Relaxed surfaces of Hf2Si3Se (Cmcm)

Miller indices refer to the conventional cell with roughly a = 3.6 Å, b = 31.1 Å, c = 3.6 Å. A slab's termination, or an adsorbate's site, needn't be the most stable one. Unless it was free, the lattice is the bulk crystal's, which may come from another functional.

A (010) slab (4 Hf, 2 Se and 6 Si atoms), relaxed in r2SCAN:
12
Lattice="3.6231 0 0 0 3.6252 0 0 0 28.6034" pbc="T T F"
Se 0.906 0 7.39
Hf 2.717 1.813 8.532
Si 2.717 0 10.624
Si 0.906 1.813 10.628
Hf 0.906 0 12.754
Si 2.717 1.813 13.525
Si 0.906 1.813 15.078
Hf 2.717 0 15.85
Si 0.906 0 17.98
Si 2.717 1.813 17.975
Hf 0.906 1.813 20.072
Se 2.717 0 21.214

A (131) slab (20 Hf, 10 Se and 30 Si atoms), relaxed in r2SCAN:
60
Lattice="5.1254 0 0 1.2791 16.138 0 0 0 26.9393" pbc="T T F"
Si 4.488 13.208 7.563
Hf 1.905 12.306 7.686
Se 1.916 4.535 8.029
Si 5.775 9.903 8.246
Hf 4.477 3.682 8.347
Si 3.194 9.927 8.273
Se 4.484 6.604 8.592
Si 0.651 1.284 8.764
Si 3.169 1.304 8.777
Hf 1.922 7.544 9.035
Si 3.144 14.44 9.008
Hf 5.718 15.045 9.459
Hf 4.497 11.771 9.98
Si 1.967 12.563 10.218
Hf 1.917 3.058 10.541
Si 3.202 9.362 10.705
Si 5.779 9.364 10.699
Se 4.484 4.08 10.856
Si 0.624 0.694 11.206
Si 3.213 0.697 11.203
Se 1.926 5.994 11.196
Hf 4.489 6.987 11.433
Si 5.751 13.679 11.77
Hf 3.21 14.458 11.915
Hf 1.914 11.127 12.503
Si 4.485 11.868 12.672
Hf 4.492 2.422 13.023
Se 1.928 3.416 13.227
Si 5.772 8.748 13.218
Si 3.219 8.755 13.22
Si 0.651 0.064 13.721
Si 3.204 0.058 13.719
Se 4.494 5.397 13.712
Hf 1.93 6.391 13.916
Si 3.217 13.083 14.267
Hf 5.788 13.824 14.436
Hf 4.491 10.493 15.024
Si 1.951 11.272 15.17
Hf 1.933 1.826 15.507
Se 4.496 2.819 15.744
Si 0.673 8.119 15.733
Si 3.21 8.116 15.736
Se 1.939 4.733 16.083
Si 1.923 15.586 16.24
Si 4.499 15.589 16.234
Hf 4.505 5.755 16.398
Si 5.735 12.388 16.722
Hf 3.205 13.18 16.959
Hf 1.984 9.906 17.481
Hf 4.5 1.269 17.905
Si 4.558 10.511 17.932
Si 0.646 7.529 18.175
Si 3.253 7.508 18.162
Se 1.939 2.209 18.347
Hf 1.946 5.131 18.592
Si 1.927 15.048 18.693
Si 4.507 15.024 18.666
Se 4.506 4.278 18.911
Hf 5.797 12.645 19.254
Si 3.214 11.743 19.377

A (111) slab (20 Hf, 10 Se and 30 Si atoms), relaxed in r2SCAN:
60
Lattice="5.1254 0 0 -1.2821 15.7258 0 0 0 27.0919" pbc="T T F"
Si 3.202 11.797 7.646
Si 4.455 0.393 7.725
Si 0.651 11.895 7.652
Hf 1.894 1.203 8.083
Se 1.927 6.432 8.141
Se -0.637 8.562 8.37
Hf 4.493 5.633 8.569
Si 1.841 14.354 8.585
Hf 1.922 9.591 8.663
Hf -0.714 13.852 9.001
Si 0.645 3.329 9.296
Si 3.196 3.32 9.316
Si 0.635 11.578 10.081
Si 3.193 11.577 10.083
Si 1.985 0.165 10.402
Hf 4.505 1.048 10.468
Hf 1.924 5.312 10.842
Se 4.488 6.364 10.996
Se 1.926 8.33 11.04
Hf -0.636 9.351 11.125
Hf 1.922 13.603 11.47
Si -0.656 14.4 11.582
Si 0.631 3.085 11.891
Si 3.214 3.087 11.885
Si 0.639 11.379 12.638
Si 3.212 11.385 12.636
Si 4.478 0.106 12.979
Hf 1.911 0.853 13.038
Hf 4.485 5.088 13.406
Se 1.925 6.104 13.466
Se -0.634 8.16 13.626
Hf 1.931 9.176 13.686
Hf -0.62 13.411 14.054
Si 1.939 14.158 14.113
Si 0.652 2.885 14.454
Si 3.204 2.879 14.456
Si 0.66 11.179 15.201
Si 3.203 11.177 15.206
Si 0.665 15.59 15.51
Hf 4.495 0.661 15.622
Hf 1.927 4.913 15.966
Se 4.491 5.934 16.052
Se 1.929 7.9 16.096
Hf -0.633 8.953 16.25
Hf 1.911 13.216 16.624
Si -0.694 14.099 16.69
Si 0.657 2.686 17.011
Si 3.224 2.687 17.009
Si 0.646 10.935 17.796
Si 3.221 10.944 17.776
Hf 2.006 0.412 18.091
Hf 4.495 4.673 18.429
Hf 1.923 8.631 18.523
Si 3.293 15.636 18.506
Se 1.929 5.702 18.722
Se -0.636 7.832 18.951
Hf -0.603 13.062 19.008
Si 0.64 2.369 19.44
Si 3.215 2.467 19.446
Si 1.961 13.871 19.367

A (151) slab (20 Hf, 10 Se and 30 Si atoms), relaxed in r2SCAN:
60
Lattice="5.1254 0 0 -1.2851 16.9323 0 0 0 26.0466" pbc="T T F"
Se 1.93 3.084 7.662
Si 0.658 13.475 7.741
Hf 4.494 2.204 7.86
Si -0.638 16.691 7.937
Si 1.918 16.688 7.958
Si -0.709 11.677 8.314
Hf 3.201 14.237 8.336
Hf 1.866 10.935 8.432
Se 4.492 5.063 8.503
Si 0.641 8.413 8.625
Si 3.184 8.429 8.627
Hf 1.926 5.937 9.077
Hf 1.926 1.257 9.933
Si 3.215 12.489 10.31
Si -0.651 15.741 10.259
Si 1.928 15.743 10.265
Se 4.489 2.222 10.399
Hf -0.636 9.971 10.623
Hf 0.622 13.271 10.602
Se 1.929 4.079 10.993
Si 0.655 7.484 10.976
Si 3.202 7.484 10.975
Si 1.921 10.649 10.992
Hf 4.491 5.026 11.367
Hf 4.491 0.259 12.31
Se 1.928 1.216 12.643
Si -0.632 14.747 12.648
Si 0.625 11.603 12.741
Si 1.913 14.749 12.658
Hf 1.947 8.951 13.037
Hf 3.191 12.308 13.009
Si -0.613 9.656 13.305
Se 4.494 3.111 13.404
Si 0.644 6.512 13.399
Si 3.225 6.51 13.388
Hf 1.932 4.068 13.737
Hf 0.647 16.234 14.679
Se 4.493 0.248 15.054
Si 3.216 10.61 15.054
Si -0.642 13.775 15.07
Si 1.936 13.775 15.072
Hf 4.515 7.989 15.444
Hf 0.648 11.288 15.424
Se 1.934 2.105 15.647
Si 1.923 8.77 15.737
Si 0.663 5.518 15.788
Si 3.21 5.517 15.782
Hf 4.496 3.07 16.114
Hf 3.211 15.323 16.969
Si -0.629 12.846 17.421
Si 1.953 12.831 17.42
Se 0.646 16.196 17.543
Hf 3.271 10.324 17.615
Hf 1.936 7.022 17.711
Si 0.721 9.583 17.732
Si 0.65 4.568 18.11
Si 3.219 4.572 18.088
Hf 1.929 2.123 18.186
Si 4.479 7.784 18.306
Se 4.493 1.243 18.384

A (171) slab (20 Hf, 10 Se and 30 Si atoms), relaxed in r2SCAN:
60
Lattice="5.1254 0 0 1.2761 18.0585 0 0 0 25.093" pbc="T T F"
Se 1.935 2.469 7.402
Si 3.215 10.794 7.723
Si 0.626 5.743 7.906
Si 3.206 5.723 7.924
Hf 4.436 8.22 8.047
Si 1.859 8.916 8.019
Hf 4.492 3.279 8.051
Si 1.928 13.841 8.333
Hf 5.762 11.411 8.41
Si 4.479 13.838 8.354
Se 3.21 17.053 8.426
Hf 5.772 16.222 8.5
Se 4.497 1.007 9.528
Hf 1.933 1.928 10.078
Si 0.642 4.443 10.12
Si 3.22 4.44 10.125
Hf 1.927 6.94 10.104
Si 5.784 9.444 10.129
Si 4.486 7.524 10.531
Hf 3.189 10.177 10.528
Si 1.91 12.649 10.536
Si 4.493 12.648 10.54
Hf 3.202 15.102 10.52
Se 5.766 16.001 11.032
Se 3.209 17.801 11.82
Hf 4.496 0.646 12.333
Si 0.663 3.112 12.32
Si 3.206 3.113 12.336
Hf 4.506 5.584 12.334
Si 3.196 8.236 12.397
Si 1.945 6.242 12.696
Hf 0.635 8.894 12.759
Si 1.934 11.366 12.757
Si 4.478 11.367 12.773
Hf 5.77 13.833 12.76
Se 3.208 14.736 13.273
Se 5.776 16.536 14.061
Si 0.648 1.831 14.553
Si 3.231 1.829 14.557
Hf 1.951 4.302 14.565
Si 0.655 6.955 14.562
Hf 3.214 17.435 14.573
Si 4.481 5.035 14.964
Hf 3.213 7.538 14.989
Si 1.921 10.038 14.968
Si 4.498 10.035 14.973
Hf 3.208 12.55 15.015
Se 5.769 13.471 15.565
Hf 5.77 16.315 16.593
Si 0.662 0.641 16.738
Hf 4.504 3.068 16.683
Se 3.207 15.484 16.667
Si 3.213 0.638 16.76
Hf 0.704 6.259 17.046
Hf 5.774 11.2 17.042
Si 3.281 5.562 17.074
Si 4.515 8.735 17.187
Si 1.935 8.756 17.169
Si 1.925 3.684 17.37
Se 3.205 12.01 17.691

A (121) slab (36 Hf, 18 Se and 54 Si atoms), relaxed in r2SCAN:
108
Lattice="5.1254 0 0 -0.003 31.7632 0 0 0 26.301" pbc="T T F"
Se 0.631 21.798 7.707
Si 1.919 27.231 7.708
Si 4.491 27.336 7.72
Si 1.943 14.298 7.758
Hf 4.479 13.381 7.968
Hf 3.194 20.987 8.089
Se 3.196 23.942 8.142
Si 1.889 31.5 8.132
Hf 0.629 24.95 8.518
Hf 4.457 0.503 8.554
Si 3.233 11.023 8.722
Si 0.639 11.052 8.741
Si 1.894 18.628 8.671
Si 4.488 18.604 8.659
Si 0.555 29.68 8.864
Se 4.494 5.669 8.975
Si 0.586 15.613 9.113
Hf 3.123 29.155 9.227
Hf 1.933 4.852 9.35
Se 1.933 7.767 9.326
Hf 3.162 16.28 9.511
Hf 4.499 8.739 9.702
Si 3.209 2.513 9.94
Si 0.631 2.503 9.955
Si 1.905 26.802 10.119
Si 4.472 26.804 10.115
Hf 1.953 13.037 10.265
Hf 0.632 20.506 10.313
Si 4.544 13.849 10.466
Se 3.198 21.544 10.565
Se 0.637 23.49 10.764
Si 4.544 31.069 10.797
Hf 1.947 0.158 10.92
Hf 3.201 24.491 10.958
Si 1.933 18.193 11.132
Si 4.466 18.19 11.134
Si 0.644 10.688 11.223
Si 3.229 10.691 11.218
Hf 4.489 4.386 11.606
Hf 0.635 28.692 11.692
Se 1.928 5.398 11.821
Si 3.188 15.07 11.929
Si 3.183 29.476 11.865
Se 4.495 7.365 12.003
Hf 0.647 15.868 12.02
Hf 1.935 8.392 12.11
Si 0.646 2.088 12.509
Si 3.194 2.082 12.51
Si 1.929 26.387 12.634
Si 4.478 26.385 12.634
Hf 4.492 12.598 12.845
Hf 3.207 20.045 12.833
Si 1.933 13.311 12.938
Se 0.643 21.055 12.972
Se 3.209 23.075 13.329
Si 1.919 30.819 13.363
Hf 0.645 24.085 13.468
Hf 4.486 31.531 13.456
Si 1.923 17.743 13.667
Si 4.5 17.744 13.667
Si 0.661 10.285 13.791
Si 3.209 10.279 13.792
Hf 1.92 3.974 14.191
Se 4.486 5.002 14.298
Hf 3.205 28.262 14.281
Si 0.67 14.654 14.436
Si 0.665 29.06 14.372
Se 1.927 6.969 14.48
Hf 3.217 15.438 14.609
Hf 4.491 7.981 14.695
Si 0.626 1.676 15.083
Si 3.211 1.679 15.078
Si 1.919 25.936 15.169
Si 4.512 25.94 15.167
Hf 0.652 19.639 15.343
Hf 1.909 12.208 15.381
Si 4.434 13.061 15.504
Se 3.215 20.64 15.537
Se 0.654 22.586 15.736
Si 4.434 30.281 15.835
Hf 3.22 23.624 15.988
Hf 1.9 31.093 16.036
Si 1.947 17.328 16.182
Si 4.506 17.326 16.186
Si 3.224 9.864 16.346
Si 0.646 9.854 16.361
Hf 4.481 3.627 16.599
Hf 0.69 27.85 16.79
Se 1.922 4.6 16.975
Hf 1.922 7.515 16.951
Hf 0.729 14.975 17.074
Si 3.266 28.517 17.188
Se 4.486 6.697 17.326
Si 3.297 14.45 17.437
Si 0.622 1.343 17.579
Si 3.216 1.314 17.56
Si 1.958 25.502 17.63
Si 4.489 25.526 17.642
Hf 4.524 11.864 17.747
Hf 3.224 19.18 17.783
Si 1.963 12.63 18.169
Se 0.657 20.188 18.159
Hf 0.658 23.143 18.212
Hf 4.498 30.749 18.333
Si 1.909 29.832 18.543
Si 4.486 16.794 18.581
Si 1.933 16.899 18.593
Se 3.221 22.332 18.594

A (150) slab (16 Hf, 8 Se and 24 Si atoms), relaxed in r2SCAN:
48
Lattice="3.6231 0 0 0 18.1052 0 0 0 27.0204" pbc="T T F"
Se 0.906 12 7.493
Si 0.906 15.795 7.507
Hf 0.906 0.316 8.104
Si 0.906 3.274 8.058
Si 0.906 7.083 8.528
Hf 2.717 13.746 8.577
Si 2.717 2.104 8.964
Si 2.717 16.566 8.998
Hf 0.906 9.692 9.233
Hf 2.717 5.013 9.461
Si 2.717 7.742 10.071
Se 2.717 11.374 10.237
Se 0.906 13.977 10.641
Si 0.906 17.604 10.622
Hf 0.906 2.287 11.014
Si 0.906 5.274 11.43
Hf 2.717 15.776 11.692
Si 0.906 8.639 11.783
Si 2.717 0.433 12.11
Si 2.717 3.901 12.198
Hf 0.906 11.36 12.292
Hf 2.717 6.779 12.808
Si 2.717 9.513 13.344
Se 2.717 13.166 13.278
Si 0.906 1.375 13.676
Se 0.906 15.828 13.742
Hf 0.906 4.11 14.213
Hf 2.717 17.633 14.729
Si 0.906 6.987 14.823
Si 0.906 10.455 14.911
Si 2.717 2.249 15.238
Hf 0.906 13.218 15.329
Si 2.717 5.615 15.591
Hf 2.717 8.601 16.006
Si 2.717 11.39 16.398
Se 2.717 15.017 16.38
Se 0.906 17.62 16.784
Si 0.906 3.146 16.949
Hf 0.906 5.875 17.559
Hf 2.717 1.197 17.787
Si 0.906 12.427 18.022
Si 0.906 8.785 18.057
Hf 0.906 15.247 18.443
Si 2.717 3.805 18.492
Hf 2.717 10.572 18.916
Si 2.717 7.615 18.962
Si 2.717 13.199 19.513
Se 2.717 16.994 19.527

A (121) slab (36 Hf, 18 Se and 54 Si atoms), relaxed in r2SCAN with the first 39 atoms held:
108
Lattice="5.1254 0 0 -0.003 31.7632 0 0 0 26.1212" pbc="T T F"
Si 0.645 10.708 11.034
Si 3.208 10.711 11.034
Hf 4.49 4.358 11.294
Hf 0.643 28.681 11.375
Se 1.927 5.369 11.459
Si 3.206 29.452 11.501
Se 4.49 7.412 11.793
Si 3.208 15.092 11.75
Hf 0.645 15.862 11.876
Hf 1.927 8.422 11.958
Si 0.646 2.072 12.218
Si 3.209 2.07 12.218
Si 1.925 26.385 12.298
Si 4.488 26.383 12.298
Hf 4.49 12.593 12.64
Hf 3.208 20.033 12.558
Se 0.645 21.044 12.723
Si 1.927 13.363 12.766
Si 1.925 30.767 13.015
Se 3.208 23.086 13.057
Hf 4.488 31.537 13.141
Hf 0.645 24.097 13.223
Si 1.927 17.745 13.482
Si 4.49 17.747 13.483
Si 0.646 10.297 13.563
Si 3.209 10.295 13.563
Hf 1.928 3.945 13.823
Hf 3.208 28.268 13.905
Se 4.491 4.955 13.988
Si 0.645 29.038 14.031
Se 1.928 6.998 14.322
Si 0.646 14.678 14.279
Hf 3.209 15.449 14.405
Hf 4.491 8.008 14.487
Si 0.648 1.656 14.747
Si 3.211 1.658 14.747
Si 1.927 25.97 14.827
Si 4.49 25.972 14.828
Hf 0.646 19.62 15.087
Se 0.629 21.754 7.466
Si 1.934 14.288 7.573
Hf 4.478 13.397 7.771
Hf 3.19 20.903 7.837
Se 3.198 24.011 7.829
Si 1.955 31.474 7.753
Hf 4.478 0.529 8.23
Si 1.885 18.577 8.442
Si 4.49 18.557 8.438
Hf 0.635 24.729 8.416
Si 0.636 11.077 8.541
Si 3.22 11.052 8.524
Se 4.487 5.692 8.681
Si 0.576 29.847 8.706
Si 0.588 15.614 8.933
Hf 3.154 29.148 8.938
Hf 1.925 4.845 9.009
Se 1.926 7.808 9.125
Hf 3.16 16.251 9.318
Hf 4.491 8.767 9.503
Si 0.635 2.499 9.627
Si 3.217 2.507 9.641
Si 1.917 26.781 9.69
Si 4.485 26.788 9.672
Hf 1.944 13.05 10.098
Hf 0.633 20.453 10.075
Si 4.538 13.848 10.278
Se 3.197 21.525 10.283
Si 4.516 31.101 10.5
Hf 1.932 0.154 10.574
Se 0.639 23.427 10.568
Hf 3.205 24.502 10.712
Si 1.928 18.162 10.921
Si 4.47 18.158 10.926
Hf 1.911 12.224 15.195
Si 4.431 13.072 15.34
Se 3.21 20.637 15.275
Se 0.65 22.593 15.475
Si 4.433 30.27 15.503
Hf 3.215 23.653 15.708
Hf 1.9 31.073 15.679
Si 1.939 17.326 15.996
Si 4.499 17.323 15.994
Si 0.646 9.9 16.076
Si 3.211 9.907 16.063
Hf 4.487 3.617 16.271
Hf 0.689 27.871 16.466
Se 1.926 4.556 16.648
Si 3.258 28.512 16.848
Hf 1.923 7.582 16.927
Hf 0.706 14.968 16.92
Se 4.484 6.55 16.981
Si 0.631 1.311 17.241
Si 3.213 1.286 17.235
Si 3.271 14.359 17.236
Si 1.946 25.542 17.31
Si 4.492 25.57 17.314
Hf 3.216 19.216 17.548
Hf 4.511 11.816 17.63
Se 0.651 20.228 17.911
Hf 0.655 23.187 17.937
Si 1.953 12.535 18.046
Hf 4.496 30.733 18.01
Si 1.911 29.834 18.205
Se 3.217 22.376 18.32
Si 1.916 16.922 18.406
Si 4.478 16.852 18.387
Si 0.635 9.546 18.485
Si 3.233 9.54 18.453

A (021) slab (12 Hf, 6 Se and 18 Si atoms), relaxed in r2SCAN:
36
Lattice="3.6252 0 0 1.8126 16.0868 0 0 0 25.4775" pbc="T T F"
Si 3.625 10.821 7.654
Se 3.625 5.824 7.989
Hf 1.813 12.954 8.075
Si 3.625 15.014 8.202
Hf 3.625 8.45 9.026
Si 3.625 2.218 9.078
Si 1.813 10.542 9.305
Hf 1.813 4.42 9.519
Si 3.625 13.422 9.929
Hf 1.813 15.743 10.204
Se 1.813 7.171 10.497
Si 1.813 1.807 10.686
Si 3.625 10.211 11.193
Se 3.625 4.834 11.554
Hf 1.813 12.298 11.581
Si 3.625 14.596 11.954
Si 3.625 1.344 12.532
Hf 3.625 7.784 12.46
Si 1.813 9.846 12.945
Hf 1.813 3.407 13.017
Si 3.625 12.681 13.523
Se 1.813 6.356 13.923
Hf 1.813 14.979 13.897
Si 1.813 0.979 14.285
Si 3.625 9.384 14.792
Se 3.625 4.02 14.981
Hf 1.813 11.534 15.273
Si 3.625 13.856 15.548
Hf 3.625 6.771 15.959
Si 3.625 0.649 16.172
Si 1.813 8.972 16.399
Hf 1.813 2.741 16.451
Si 3.625 12.264 17.276
Hf 1.813 14.323 17.403
Se 1.813 5.367 17.488
Si 1.813 0.37 17.824
